Relaxed structures from a DFT study of these cases:
- a Ga vacancy with added H near the interface of amorphous SiO2 on amorphous InGaZnO4 (model 2)
- a Ga vacancy near the interface of amorphous SiO2 on amorphous InGaZnO4 (model 2)

They can include metastable forms and reference structures, such as a clean host or a free molecule. Learned potentials proposed many of the starting structures, and made any amorphous part.

A periodic cell (Ga19In20O150Si35Zn20, charge +1, net moment 2 μB), relaxed in r2SCAN:
244
Lattice="11 0 0 0 11 0 0 0 26.7144" pbc="T T T"
O 3.431 9.128 0.001
In 8.395 5.893 0.119
In 10.94 9.062 0.052
Zn 9.007 1.193 0.224
O 6.963 1.541 0.187
Zn 10.72 3.554 0.57
O 7.177 4.047 0.596
O 6.624 6.976 0.715
Zn 5.847 0.227 0.903
O 6.739 9.541 0.875
O 9.686 10.573 1.026
Ga 2.499 10.534 1.058
Zn 2.667 7.598 1.173
O 9.657 7.836 1.274
O 4.199 0.032 1.745
Zn 2.376 2.524 1.699
O 3.934 6.265 1.676
O 9.561 2.439 1.786
O 1.438 9.172 1.794
O 1.06 4.064 1.955
O 9.073 5.361 2.086
O 1.601 0.847 2.157
In 8.395 9.265 2.269
Zn 10.671 6.625 2.355
Zn 10.539 0.721 2.451
In 7.888 3.437 2.557
In 5.707 6.625 2.587
O 1.462 6.827 2.916
O 3.511 3.296 3
In 2.806 5.231 3.13
O 6.638 1.991 3.401
Ga 4.566 10.199 3.385
O 7.445 7.614 3.464
Ga 1.641 8.571 3.618
O 8.917 10.803 3.617
In 0.084 3.568 3.698
O 6.764 5.043 3.668
O 3.549 8.688 3.678
O 6.368 10.129 3.701
Ga 8.5 5.986 3.836
Zn 4.814 2.313 3.95
Zn 1.889 0.786 4.25
O 0.115 1.615 4.251
O 9.176 4.051 4.317
O 3.85 0.555 4.429
O 4.419 6.149 4.427
O 10.072 6.739 4.426
Ga 7.345 0.621 4.455
O 0.93 9.975 4.626
O 1.563 4.574 5.038
Zn 6.861 8.63 5.117
Zn 10.084 0.091 5.193
Ga 5.757 5.07 5.338
Ga 3.704 7.609 5.453
O 1.788 7.734 5.535
O 4.657 3.505 5.643
O 8.6 1.315 5.803
O 5.021 8.895 5.944
O 6.161 0.764 6.1
Ga 2.782 3.522 6.065
In 0.269 6.268 6.104
O 2.332 1.719 6.221
O 6.633 6.601 6.178
O 8.275 9.453 6.172
In 9.124 3.267 6.268
In 4.265 10.925 6.418
O 7.104 4.078 6.474
Ga 1.083 9.405 6.471
O 10.992 10.9 6.94
Zn 6.092 2.521 6.981
O 9.535 5.274 7.008
O 3.947 6.613 7.066
Zn 7.799 0.187 7.296
O 2.679 9.82 7.286
Ga 0.882 1.428 7.405
O 10.856 2.948 7.379
Ga 7.713 5.687 7.401
Zn 5.541 7.643 7.52
O 10.889 8.271 7.539
Ga 9.051 8.712 7.638
O 2.901 3.976 7.83
O 1.147 6.036 8.121
O 4.465 0.624 8.443
Ga 2.994 5.763 8.362
O 8.268 7.25 8.434
O 7.37 1.83 8.476
Zn 0.017 4.439 8.696
O 8.335 9.963 8.847
Zn 3.333 2.362 8.852
O 5.454 8.792 8.979
O 1.695 1.377 9.086
O 6.923 5.288 9.114
In 3.562 9.693 9.173
Ga 0.637 7.665 9.283
O 4.963 3.024 9.656
O 9.261 4.21 9.749
O 9.973 1.388 9.817
Ga 8.556 2.541 9.771
O 2.478 7.864 9.752
In 5.883 1.201 9.922
O 4.052 5.807 9.9
Ga 8.664 5.977 9.87
Ga 5.511 4.7 10.149
Zn 9.716 10.516 10.13
O 10.47 6.567 10.213
In 7.006 8.783 10.339
Ga 0.595 2.071 10.409
O 0.917 3.858 10.428
O 0.135 9.203 10.454
O 3.377 10.63 11.003
O 7.998 7.041 11.237
O 6.09 10.595 11.219
O 7.52 2.058 11.254
Ga 3.566 7.081 11.259
Zn 0.438 5.237 11.579
O 8.609 9.7 11.623
O 3.181 2.812 11.828
O 5.338 7.825 11.788
In 1.518 10.117 11.766
O 0.732 1.098 11.941
O 5.947 4.75 11.948
O 4.034 2.054 12.224
In 9.754 8.013 12.227
O 2.709 5.801 12.389
O 2.811 8.456 12.512
In 7.527 0.299 12.604
In 4.533 9.708 12.553
Zn 7.097 3.378 12.732
In 6.818 6.4 12.892
O 10.916 6.447 12.892
Zn 1.517 7.271 13.457
O 0.364 9.187 13.458
O 6.35 1.892 13.668
In 0.913 1.869 13.841
O 8.182 4.639 13.758
O 2.197 0.019 13.889
O 10.4 3.187 13.903
O 8.297 7.585 13.878
O 8.847 0.395 14.09
O 5.654 10.525 14.081
In 3.486 5.213 14.169
O 5.309 6.37 14.432
O 2.467 3.266 14.505
Si 1.131 10.048 14.622
Si 5.698 0.98 14.828
Si 9.266 3.933 14.777
O 2.282 6.617 15.222
O 0.104 0.162 15.255
O 4.245 1.508 15.328
Si 8.274 7.994 15.448
Si 9.487 10.815 15.407
O 9.28 9.235 15.641
O 8.368 2.917 15.701
Si 5.402 7.368 15.746
O 4.143 8.378 15.749
Si 3.319 2.714 15.786
O 6.703 8.292 15.761
O 1.635 9.106 15.812
O 10.022 4.876 15.901
O 4.197 4.104 16.103
O 6.579 1.026 16.185
Si 2.645 7.9 16.161
O 8.645 6.904 16.559
Si 7.949 1.726 16.697
O 9.064 0.568 16.755
O 2.348 2.287 16.977
O 5.281 6.356 17.007
Si 9.507 5.705 17.195
Si 4.858 4.867 17.437
O 2.593 7.62 17.727
O 6.106 4.036 17.942
O 0.486 0.911 18.24
O 7.863 2.247 18.218
O 8.588 4.814 18.175
O 10.647 6.327 18.17
Si 1.765 1.91 18.44
O 3.726 4.878 18.568
Si 7.516 3.741 18.692
O 1.281 3.261 19.171
O 2.912 1.145 19.309
Si 2.626 7.987 19.3
O 9.887 9.821 19.262
Si 10.781 0.17 19.506
O 3.083 9.509 19.555
Si 10.901 6.642 19.752
O 1.17 7.634 19.88
Si 3.83 5.444 20.101
O 3.68 7.042 20.056
O 9.846 1.217 20.328
O 7.413 3.793 20.293
Si 2.629 10.872 20.299
O 0.148 5.222 20.518
O 9.712 7.492 20.469
O 1.032 10.799 20.489
Si 1.239 4.019 20.605
Si 9.311 9.055 20.615
O 5.277 5.19 20.691
O 2.676 4.694 20.93
O 7.716 9.115 20.955
Si 6.462 4.418 21.441
O 3.321 0.079 21.734
O 0.991 2.882 21.732
Si 9.371 0.661 21.783
O 9.864 10.066 21.818
O 7.753 0.597 21.897
O 5.604 9.97 22.21
Si 7.202 10.075 22.187
O 5.791 3.217 22.287
O 7.236 5.481 22.344
O 10.021 1.593 22.923
Si 4.37 10.736 22.912
Si 0.458 2.315 23.145
O 9.558 5.007 23.407
O 8.765 7.43 23.374
O 4.949 1.079 23.605
Si 8.208 5.909 23.558
Si 5.288 2.651 23.69
O 7.784 9.765 23.675
O 1.361 1.259 24.007
O 3.708 9.833 24.08
O 3.905 3.368 24.205
O 0.473 3.538 24.187
O 0.884 6.059 24.259
Si 8.806 8.709 24.369
Si 10.738 4.931 24.482
O 6.441 2.952 24.8
O 3.199 7.328 24.77
O 10.239 9.224 24.838
O 7.535 5.69 24.981
Si 3.92 8.713 25.232
Si 2.008 6.402 25.369
O 5.522 8.467 25.385
Si 1.149 1.301 25.628
Si 3.408 3.551 25.727
O 8.088 8.244 25.777
O 2.681 4.979 25.913
O 10.207 4.948 26.038
O 10.728 1.878 26.148
O 2.336 2.373 26.258
O 1.44 10.844 26.255
Si 6.329 3.002 26.417
Si 6.652 8.317 26.508
O 1.27 7.194 26.573
O 4.705 3.224 26.699

A periodic cell (Ga19In20O150Si35Zn20, charge +1, net moment 2 μB), relaxed in r2SCAN:
244
Lattice="11 0 0 0 11 0 0 0 26.7144" pbc="T T T"
In 0.02 9.03 0.013
In 8.455 5.818 0.103
O 3.545 9.055 0.121
Zn 9.062 1.167 0.234
O 7.027 1.489 0.194
Zn 10.769 3.521 0.592
O 7.258 3.999 0.601
O 6.752 6.936 0.75
Zn 5.906 0.189 0.934
O 6.805 9.499 0.915
O 9.781 10.54 0.984
Ga 2.57 10.514 1.067
Zn 2.697 7.552 1.195
O 9.76 7.79 1.252
Zn 2.406 2.543 1.69
O 3.984 6.241 1.697
O 4.254 0.043 1.785
O 9.595 2.425 1.821
O 1.481 9.162 1.783
O 1.067 4.068 2.001
O 1.665 0.843 2.148
O 9.121 5.335 2.113
In 8.523 9.213 2.228
Zn 10.736 6.561 2.339
Zn 10.619 0.711 2.412
In 7.92 3.444 2.599
In 5.754 6.659 2.581
O 1.511 6.823 2.939
O 3.531 3.3 3.006
In 2.852 5.229 3.169
O 6.614 2.012 3.383
O 7.49 7.656 3.456
Ga 4.568 10.277 3.456
O 8.937 10.816 3.508
Ga 1.663 8.579 3.597
In 0.06 3.573 3.741
O 6.779 5.086 3.669
Ga 8.518 6.001 3.834
O 3.557 8.765 3.758
O 6.346 10.181 3.85
Zn 4.83 2.388 4.053
Zn 1.953 0.818 4.232
O 0.193 1.616 4.259
Ga 7.399 0.653 4.374
O 9.176 4.075 4.415
O 4.451 6.261 4.427
O 10.079 6.776 4.426
O 3.878 0.616 4.525
O 0.894 9.985 4.551
Zn 10.073 0.112 5.109
O 1.537 4.629 5.08
Zn 6.883 8.659 5.136
Ga 5.742 5.174 5.346
Ga 3.716 7.686 5.481
O 8.605 1.364 5.633
O 4.591 3.652 5.635
O 1.8 7.756 5.559
Ga 2.776 3.628 6.131
In 0.251 6.277 6.084
O 5.013 8.972 6.085
O 8.299 9.588 6.096
O 6.654 6.787 6.167
O 2.379 1.815 6.286
O 6.144 0.985 6.353
In 9.024 3.276 6.419
O 7.047 4.278 6.432
Ga 1.051 9.447 6.365
In 4.333 0.019 6.552
O 10.953 10.95 6.888
O 9.544 5.326 7.103
O 3.988 6.56 7.052
Zn 6.113 2.751 7.218
O 2.61 9.964 7.173
Zn 7.866 0.436 7.276
Ga 0.868 1.471 7.31
Ga 7.765 5.854 7.33
O 10.874 2.988 7.427
O 10.881 8.332 7.447
Ga 9.086 8.871 7.542
Zn 5.493 7.724 7.559
O 2.752 4.084 7.92
O 8.037 2.308 8.154
O 1.021 6.087 8.166
Ga 2.901 5.934 8.375
O 8.276 7.453 8.422
O 4.332 0.559 8.69
Zn 0.14 4.413 8.724
O 8.433 10.172 8.756
Zn 3.344 2.5 8.888
O 1.68 1.26 9.037
O 5.336 3.142 8.963
O 7.155 5.336 9.075
Ga 0.639 7.772 9.177
In 2.71 10.277 9.195
O 2.561 7.824 9.317
O 5.453 8.302 9.341
Ga 8.671 2.73 9.813
Ga 5.63 4.742 9.839
Ga 8.743 6.182 9.869
O 0.639 9.682 9.949
O 3.952 5.698 9.998
Zn 9.86 10.629 10.033
O 9.494 4.431 10.138
O 10.05 1.545 10.183
In 7.231 8.974 10.196
In 5.477 1.405 10.326
O 10.365 7.122 10.332
Ga 0.791 2.057 10.462
O 1.116 3.865 10.463
Ga 4.073 7.865 10.502
O 3.676 2.342 10.906
O 7.4 2.202 11.074
O 6.184 10.614 11.103
O 7.822 7.081 11.225
O 3.307 9.631 11.188
O 8.834 9.694 11.489
In 3.303 4.223 11.623
O 5.613 4.652 11.718
Zn 10.858 4.697 11.794
In 1.387 10.146 11.879
O 2.08 6.907 11.952
O 1.107 1.186 12.061
O 4.997 7.777 12.125
In 9.653 7.837 12.372
In 7.561 0.296 12.471
Zn 6.894 3.412 12.624
In 6.607 6.393 12.806
O 10.719 6.152 12.991
O 1.888 4.257 13.066
O 2.458 7.179 13.079
O 0.22 9.055 13.243
In 4.27 9.307 13.335
O 6.202 1.836 13.389
O 10.229 3.436 13.541
O 8.01 4.753 13.458
In 1.011 2.387 13.717
O 9 0.599 13.806
O 8.098 7.658 13.838
O 2.403 10.173 13.828
O 5.677 10.528 14.115
Zn 0.933 5.591 14.374
O 5.473 6.105 14.431
Si 9.108 4.133 14.507
Si 1.024 9.664 14.558
Si 5.588 1.061 14.681
O 4.076 1.541 15.013
O 0.156 10.931 15.07
Si 9.505 10.945 15.17
O 3.877 8.049 15.316
Si 8.024 8.131 15.391
O 1.748 2.769 15.489
O 8.265 3.126 15.452
O 8.905 9.478 15.464
O 9.923 5.091 15.618
Si 5.256 7.132 15.617
O 1.301 8.639 15.73
O 2.035 6.13 15.753
O 6.441 8.239 15.758
O 6.532 1.251 15.988
Si 3.236 2.528 16.018
O 4.115 3.879 16.188
Si 2.471 7.591 16.166
O 9.145 0.857 16.439
Si 7.932 1.916 16.478
O 8.639 7.123 16.481
Si 9.451 5.853 17.034
O 4.993 6.309 16.968
Si 4.689 4.777 17.396
O 3.041 1.826 17.45
O 2.81 7.878 17.699
O 6.049 4.146 17.94
O 8.529 4.918 17.949
O 7.882 2.388 18.013
O 10.631 6.357 18.022
O 0.729 0.746 18.359
Si 7.489 3.85 18.567
O 3.651 4.808 18.623
Si 2.007 1.746 18.669
O 1.392 3.159 19.162
Si 2.711 7.986 19.302
O 9.918 9.768 19.257
Si 10.882 0.06 19.565
Si 10.926 6.603 19.62
O 1.214 7.565 19.73
O 2.937 1.124 19.84
O 3.145 9.466 19.753
Si 3.82 5.39 20.128
O 3.714 6.992 20.061
O 7.478 3.881 20.179
O 9.925 1.139 20.328
O 0.155 5.158 20.341
O 9.752 7.431 20.398
Si 1.255 3.974 20.558
Si 9.322 8.984 20.593
Si 2.615 10.736 20.592
O 5.258 5.114 20.743
O 1.013 10.603 20.65
O 7.725 9.035 20.948
O 2.647 4.689 20.985
Si 6.535 4.411 21.392
O 0.939 2.879 21.719
Si 9.399 0.593 21.77
O 9.844 9.983 21.823
O 7.778 0.536 21.856
O 3.23 10.858 22.057
Si 7.237 10.016 22.179
O 5.976 3.173 22.276
O 7.307 5.482 22.3
O 5.636 9.912 22.259
O 10.037 1.518 22.927
Si 0.46 2.277 23.133
Si 4.462 10.681 23.056
O 9.613 5 23.404
O 8.822 7.42 23.364
Si 8.259 5.9 23.533
O 5.077 1.069 23.608
Si 5.425 2.636 23.673
O 7.824 9.741 23.68
O 1.386 1.236 24
O 4.035 3.357 24.186
O 0.479 3.485 24.197
O 0.953 6.009 24.267
O 3.887 9.878 24.325
Si 8.871 8.698 24.356
Si 10.787 4.898 24.48
O 6.557 2.93 24.809
O 3.247 7.328 24.801
O 10.314 9.209 24.806
O 7.586 5.685 24.96
Si 4.022 8.651 25.346
Si 2.076 6.362 25.374
O 5.605 8.331 25.448
Si 1.227 1.278 25.622
Si 3.506 3.52 25.702
O 8.183 8.245 25.79
O 2.774 4.947 25.9
O 10.262 4.911 26.043
O 10.818 1.841 26.202
O 2.418 2.356 26.235
O 1.551 10.816 26.24
Si 6.409 2.957 26.419
Si 6.761 8.273 26.541
O 1.325 7.142 26.581
O 4.788 3.185 26.691

A periodic cell (Ga19In20O150Si35Zn20, charge +1), relaxed in r2SCAN:
244
Lattice="11 0 0 0 11 0 0 0 26.7144" pbc="T T T"
O 4.7 3.242 -0.002
O 3.423 9.157 0.004
In 8.378 5.902 0.119
In 10.94 9.089 0.058
Zn 9.001 1.225 0.237
O 6.957 1.556 0.205
Zn 10.717 3.581 0.589
O 7.173 4.064 0.599
O 6.614 6.993 0.722
Zn 5.845 0.246 0.93
O 6.738 9.558 0.9
O 9.691 10.604 1.028
Ga 2.496 10.563 1.069
Zn 2.661 7.624 1.179
O 9.663 7.87 1.286
Zn 2.374 2.559 1.732
O 3.924 6.298 1.694
O 4.194 0.054 1.762
O 9.549 2.473 1.797
O 1.441 9.196 1.802
O 1.049 4.094 1.979
O 9.058 5.396 2.095
O 1.598 0.876 2.164
In 8.411 9.3 2.279
Zn 10.665 6.652 2.365
Zn 10.532 0.76 2.459
In 7.878 3.475 2.573
In 5.697 6.67 2.601
O 1.454 6.856 2.936
O 3.503 3.335 3.036
In 2.804 5.269 3.16
O 6.613 2.044 3.412
Ga 4.55 10.255 3.417
O 7.433 7.666 3.47
Ga 1.639 8.603 3.626
O 8.901 10.85 3.614
In 0.07 3.611 3.726
O 6.755 5.088 3.684
O 3.546 8.735 3.703
Ga 8.484 6.03 3.843
O 6.347 10.198 3.761
Zn 4.809 2.377 4.032
Zn 1.886 0.826 4.259
O 0.117 1.652 4.259
O 9.16 4.089 4.339
O 4.423 6.21 4.441
O 10.052 6.783 4.438
O 3.837 0.608 4.458
Ga 7.323 0.692 4.481
O 0.923 10.01 4.627
O 1.535 4.621 5.071
Zn 6.844 8.683 5.123
Zn 10.08 0.128 5.186
Ga 5.747 5.114 5.358
Ga 3.703 7.665 5.47
O 1.789 7.769 5.545
O 4.612 3.595 5.683
O 8.598 1.344 5.784
O 5.014 8.953 5.984
Ga 2.755 3.572 6.106
In 0.256 6.317 6.113
O 6.122 0.932 6.181
O 2.332 1.759 6.249
O 6.644 6.66 6.179
O 8.246 9.518 6.184
In 9.078 3.29 6.291
In 4.264 0.014 6.46
O 7.085 4.131 6.5
Ga 1.086 9.445 6.468
O 10.984 10.929 6.943
O 9.544 5.3 7.028
O 3.941 6.637 7.075
Zn 6.007 2.682 7.245
Zn 7.777 0.252 7.285
O 2.678 9.855 7.293
Ga 0.884 1.448 7.424
O 10.818 2.945 7.399
Ga 7.739 5.752 7.386
Zn 5.542 7.671 7.517
O 10.888 8.292 7.499
Ga 9.072 8.778 7.62
O 2.791 4.023 7.878
O 1.113 6.087 8.166
Ga 2.975 5.818 8.382
O 4.46 0.562 8.544
O 7.488 1.831 8.506
O 8.312 7.316 8.451
Zn 0.069 4.419 8.684
O 8.361 10.007 8.854
Zn 3.328 2.461 8.953
O 5.458 8.722 9.043
O 1.719 1.396 9.094
O 6.999 5.348 9.098
O 5.193 3.081 9.179
In 3.58 9.665 9.168
Ga 0.66 7.722 9.272
O 2.546 7.813 9.726
Ga 8.616 2.567 9.803
O 9.324 4.25 9.816
In 5.927 1.189 9.921
O 10.02 1.417 9.886
O 4.066 5.735 9.902
Ga 8.715 6.012 9.866
Ga 5.574 4.686 10.043
Zn 9.794 10.526 10.093
O 0.345 9.375 10.235
O 10.473 6.724 10.313
In 7.108 8.776 10.278
Ga 0.649 2.085 10.439
O 0.959 3.878 10.434
O 3.434 10.584 11.079
O 7.528 2.029 11.249
Ga 3.593 7.021 11.245
O 7.973 7.016 11.247
O 6.15 10.506 11.22
O 3.329 2.393 11.255
O 4.128 1.461 11.54
Zn 0.436 5.226 11.591
O 8.73 9.658 11.607
O 5.319 7.726 11.836
In 1.514 10.105 11.8
O 5.959 4.657 11.857
O 0.778 1.086 11.955
In 9.709 7.913 12.303
O 2.699 5.782 12.384
O 2.804 8.442 12.474
In 7.562 0.249 12.572
In 4.604 9.598 12.599
Zn 7.089 3.32 12.736
In 6.775 6.32 12.856
O 10.909 6.372 12.958
Zn 1.527 7.232 13.434
O 0.346 9.134 13.437
O 6.26 1.839 13.605
O 8.18 4.58 13.739
In 0.941 1.838 13.85
O 10.423 3.153 13.924
O 8.245 7.501 13.891
O 2.168 10.96 13.914
O 8.809 0.402 14.104
O 5.683 10.455 14.111
In 3.466 5.145 14.155
O 5.295 6.278 14.426
O 2.512 3.205 14.468
Si 1.09 9.99 14.628
Si 5.68 0.933 14.809
Si 9.273 3.902 14.774
O 2.258 6.545 15.212
O 0.065 0.099 15.257
O 4.221 1.417 15.341
Si 9.446 10.78 15.406
Si 8.226 7.942 15.452
O 9.222 9.198 15.601
O 8.381 2.891 15.706
Si 5.365 7.301 15.725
O 4.105 8.312 15.69
Si 3.326 2.653 15.78
O 6.657 8.235 15.757
O 1.586 9.025 15.801
O 10.006 4.872 15.889
O 4.204 4.034 16.109
Si 2.617 7.834 16.144
O 6.568 1.033 16.158
O 8.614 6.88 16.583
Si 7.939 1.704 16.696
O 9.03 0.521 16.761
O 2.313 2.26 16.949
O 5.234 6.312 16.999
Si 9.497 5.683 17.198
Si 4.846 4.817 17.439
O 2.595 7.583 17.714
O 6.113 4.022 17.948
O 0.467 0.894 18.231
O 7.851 2.218 18.22
O 8.601 4.774 18.18
O 10.637 6.316 18.164
Si 1.75 1.888 18.426
O 3.717 4.827 18.572
Si 7.518 3.714 18.701
O 1.279 3.239 19.166
O 2.904 1.118 19.281
Si 2.626 7.962 19.286
O 9.872 9.808 19.266
Si 10.773 0.152 19.505
O 3.086 9.483 19.538
Si 10.896 6.629 19.748
O 1.167 7.619 19.866
O 3.677 7.012 20.039
Si 3.827 5.415 20.097
O 9.852 1.207 20.332
O 7.414 3.773 20.301
Si 2.628 10.849 20.281
O 0.148 5.206 20.508
O 9.712 7.48 20.473
O 1.032 10.772 20.473
Si 1.235 4 20.6
Si 9.307 9.043 20.624
O 5.278 5.173 20.682
O 2.672 4.673 20.932
O 7.713 9.103 20.97
Si 6.464 4.413 21.444
O 3.321 0.066 21.714
O 0.983 2.87 21.731
Si 9.373 0.654 21.786
O 9.866 10.059 21.821
O 7.754 0.592 21.89
O 5.601 9.973 22.213
Si 7.199 10.075 22.193
O 5.79 3.224 22.301
O 7.237 5.487 22.336
O 10.017 1.589 22.927
Si 4.362 10.739 22.906
Si 0.45 2.32 23.151
O 9.555 5.027 23.41
O 8.751 7.445 23.379
O 4.931 1.088 23.596
Si 8.2 5.921 23.558
Si 5.279 2.656 23.7
O 7.78 9.78 23.685
O 1.355 1.274 24.022
O 3.699 9.84 24.075
O 3.9 3.379 24.218
O 0.462 3.552 24.181
O 0.884 6.072 24.269
Si 8.8 8.72 24.379
Si 10.733 4.946 24.487
O 6.431 2.949 24.812
O 3.2 7.343 24.785
O 10.235 9.232 24.843
O 7.522 5.699 24.978
Si 3.916 8.733 25.24
Si 2.006 6.418 25.381
O 5.519 8.499 25.401
Si 1.143 1.325 25.643
Si 3.403 3.567 25.741
O 8.082 8.258 25.789
O 2.678 4.996 25.925
O 10.197 4.964 26.041
O 10.723 1.908 26.16
O 2.33 2.393 26.272
O 1.43 10.866 26.267
Si 6.322 3.014 26.429
Si 6.648 8.34 26.526
O 1.265 7.213 26.581

A periodic cell (Ga19In20O150Si35Zn20, charge +2, net moment 1 μB), relaxed in r2SCAN:
244
Lattice="11 0 0 0 11 0 0 0 26.7144" pbc="T T T"
In 0.008 9.037 0.004
In 8.443 5.821 0.084
O 3.549 9.049 0.141
Zn 9.05 1.18 0.22
O 7.02 1.501 0.184
Zn 10.768 3.535 0.581
O 7.26 4.007 0.598
O 6.753 6.937 0.753
Zn 5.888 0.191 0.899
O 6.789 9.503 0.905
O 9.762 10.551 0.968
Ga 2.563 10.512 1.058
Zn 2.684 7.549 1.193
O 9.758 7.806 1.254
Zn 2.408 2.552 1.671
O 3.972 6.239 1.697
O 4.24 0.066 1.773
O 9.608 2.441 1.843
O 1.47 9.169 1.782
O 1.069 4.081 1.99
O 1.64 0.853 2.132
O 9.115 5.348 2.109
In 8.511 9.222 2.215
Zn 10.733 6.564 2.319
Zn 10.606 0.71 2.393
In 7.918 3.463 2.596
In 5.743 6.667 2.573
O 1.498 6.824 2.946
O 3.501 3.294 3.025
In 2.841 5.23 3.167
O 6.608 2.037 3.382
Ga 4.56 10.292 3.439
O 7.475 7.674 3.451
O 8.941 10.83 3.494
Ga 1.647 8.582 3.588
In 0.049 3.561 3.712
O 6.777 5.102 3.665
Ga 8.514 6.025 3.822
O 3.542 8.784 3.762
O 6.336 10.201 3.842
Zn 4.824 2.4 4.05
Zn 1.947 0.795 4.17
Ga 7.403 0.669 4.345
O 0.224 1.63 4.313
O 9.185 4.088 4.416
O 4.441 6.272 4.424
O 10.06 6.802 4.437
O 3.853 0.629 4.51
O 0.879 9.982 4.549
Zn 10.074 0.121 5.1
O 1.523 4.625 5.095
Zn 6.865 8.674 5.124
Ga 5.741 5.191 5.335
Ga 3.707 7.701 5.47
O 8.6 1.374 5.619
O 4.589 3.67 5.647
O 1.787 7.753 5.566
Ga 2.773 3.644 6.14
In 0.24 6.27 6.072
O 5.006 8.984 6.086
O 8.284 9.602 6.084
O 6.639 6.797 6.172
O 6.125 0.997 6.339
O 2.453 1.824 6.399
In 9.039 3.278 6.409
O 7.057 4.287 6.413
Ga 1.04 9.438 6.36
In 4.308 0.035 6.531
O 10.942 10.944 6.892
O 3.973 6.578 7.047
O 9.553 5.321 7.12
Zn 7.841 0.443 7.239
Zn 6.102 2.767 7.172
O 2.599 9.958 7.164
Ga 0.878 1.452 7.308
Ga 7.77 5.857 7.303
O 10.873 2.962 7.47
O 10.867 8.333 7.459
Ga 9.076 8.879 7.519
Zn 5.477 7.739 7.562
O 2.711 4.103 7.942
O 8.044 2.314 8.144
O 0.996 6.095 8.207
Ga 2.884 5.958 8.357
O 8.259 7.469 8.404
O 4.345 0.525 8.684
Zn 0.187 4.393 8.727
O 8.414 10.191 8.734
Zn 3.343 2.453 8.8
O 5.335 3.139 8.928
O 1.677 1.209 9.049
O 7.175 5.331 9.059
Ga 0.619 7.773 9.188
In 2.741 10.226 9.186
O 2.542 7.835 9.327
O 5.406 8.294 9.363
Ga 8.675 2.739 9.791
Ga 5.644 4.731 9.804
Ga 8.709 6.22 9.849
O 3.97 5.71 9.964
O 0.62 9.676 9.951
Zn 9.874 10.668 9.951
In 7.174 9.046 10.149
O 10.057 1.575 10.222
O 9.483 4.457 10.169
In 5.453 1.415 10.305
O 10.308 7.184 10.361
Ga 0.833 2.008 10.475
Ga 4.035 7.794 10.534
O 1.11 3.828 10.57
O 3.644 2.346 10.835
O 7.4 2.213 11.062
O 6.159 10.646 11.145
O 7.779 7.147 11.2
O 3.314 9.597 11.202
O 8.799 9.79 11.439
In 3.245 4.248 11.49
O 5.644 4.654 11.677
Zn 10.697 4.533 11.787
O 1.932 6.407 11.759
In 1.394 10.093 11.865
O 1.11 1.129 12.08
O 4.928 7.704 12.173
In 9.558 7.992 12.278
In 7.617 0.395 12.421
Zn 6.878 3.422 12.618
In 6.587 6.37 12.767
O 10.947 6.209 12.853
O 1.288 6.678 12.851
O 2.246 3.975 13.221
O 0.171 9.037 13.224
O 8.105 4.765 13.341
In 4.299 9.317 13.303
O 6.218 1.84 13.419
O 10.324 3.537 13.53
O 9.137 0.705 13.705
In 0.985 2.284 13.744
O 8.186 7.55 13.814
O 2.398 10.088 13.815
O 5.701 10.504 14.138
O 5.49 5.986 14.419
Si 9.126 4.173 14.49
Si 1.021 9.584 14.542
Si 5.636 1.027 14.704
Zn 2.362 4.777 14.894
O 4.111 1.464 15.083
O 0.194 10.887 15.056
Si 9.537 10.992 15.081
O 8.265 3.088 15.317
O 3.906 7.972 15.272
Si 8.062 8.148 15.329
O 8.811 9.57 15.261
O 1.79 2.772 15.515
O 9.785 5.135 15.637
Si 5.288 7.057 15.576
O 6.468 8.168 15.654
O 1.307 8.523 15.678
O 6.579 1.244 16.007
Si 3.265 2.408 16.089
O 2.186 6.092 16.092
O 4.017 3.871 16.178
Si 2.547 7.618 16.231
O 9.203 0.884 16.368
Si 7.989 1.942 16.433
O 8.76 7.31 16.496
Si 9.378 5.922 17.032
O 5.07 6.248 16.951
Si 4.672 4.749 17.412
O 3.04 1.763 17.517
O 2.914 8.102 17.706
O 8.019 2.488 17.94
O 5.958 3.953 17.913
O 8.281 5.1 17.876
O 10.563 6.279 18.066
O 0.72 0.752 18.406
Si 7.448 3.882 18.526
O 3.631 4.83 18.62
Si 1.991 1.742 18.744
O 1.4 3.18 19.179
Si 2.723 8.044 19.313
O 9.908 9.776 19.285
Si 10.861 0.067 19.609
Si 10.922 6.607 19.631
O 1.213 7.575 19.629
O 2.918 1.146 19.922
O 3.14 9.488 19.869
O 3.701 7.008 20.045
O 7.46 3.893 20.135
Si 3.816 5.412 20.131
O 9.897 1.151 20.35
O 0.18 5.185 20.384
O 9.773 7.448 20.43
Si 1.264 3.99 20.587
Si 9.31 8.991 20.623
O 5.271 5.141 20.701
O 0.988 10.624 20.704
Si 2.59 10.76 20.683
O 2.667 4.692 21.001
O 7.711 9.038 20.964
Si 6.538 4.429 21.368
O 0.935 2.886 21.73
Si 9.371 0.608 21.795
O 9.821 9.999 21.85
O 7.75 0.544 21.873
O 3.196 10.896 22.145
Si 7.21 10.021 22.191
O 5.971 3.203 22.262
O 7.322 5.497 22.266
O 5.608 9.924 22.264
O 10.014 1.542 22.942
Si 0.444 2.288 23.145
Si 4.465 10.707 23.094
O 9.609 5.008 23.396
O 8.821 7.432 23.356
Si 8.257 5.911 23.517
O 5.107 1.093 23.614
Si 5.432 2.664 23.666
O 7.793 9.74 23.692
O 1.367 1.243 24.004
O 4.033 3.371 24.177
O 0.475 3.499 24.205
O 0.943 6.025 24.261
Si 8.859 8.706 24.355
O 3.915 9.92 24.383
Si 10.78 4.913 24.476
O 6.562 2.963 24.803
O 3.225 7.357 24.792
O 10.299 9.229 24.802
O 7.573 5.693 24.939
Si 2.066 6.377 25.366
O 5.596 8.303 25.449
Si 4.021 8.656 25.359
Si 1.22 1.286 25.625
Si 3.502 3.535 25.692
O 8.181 8.239 25.79
O 2.771 4.963 25.888
O 10.253 4.926 26.04
O 10.813 1.85 26.211
O 2.415 2.368 26.232
O 1.546 10.822 26.236
Si 6.405 2.971 26.411
Si 6.755 8.27 26.537
O 1.312 7.148 26.58
O 4.784 3.2 26.684
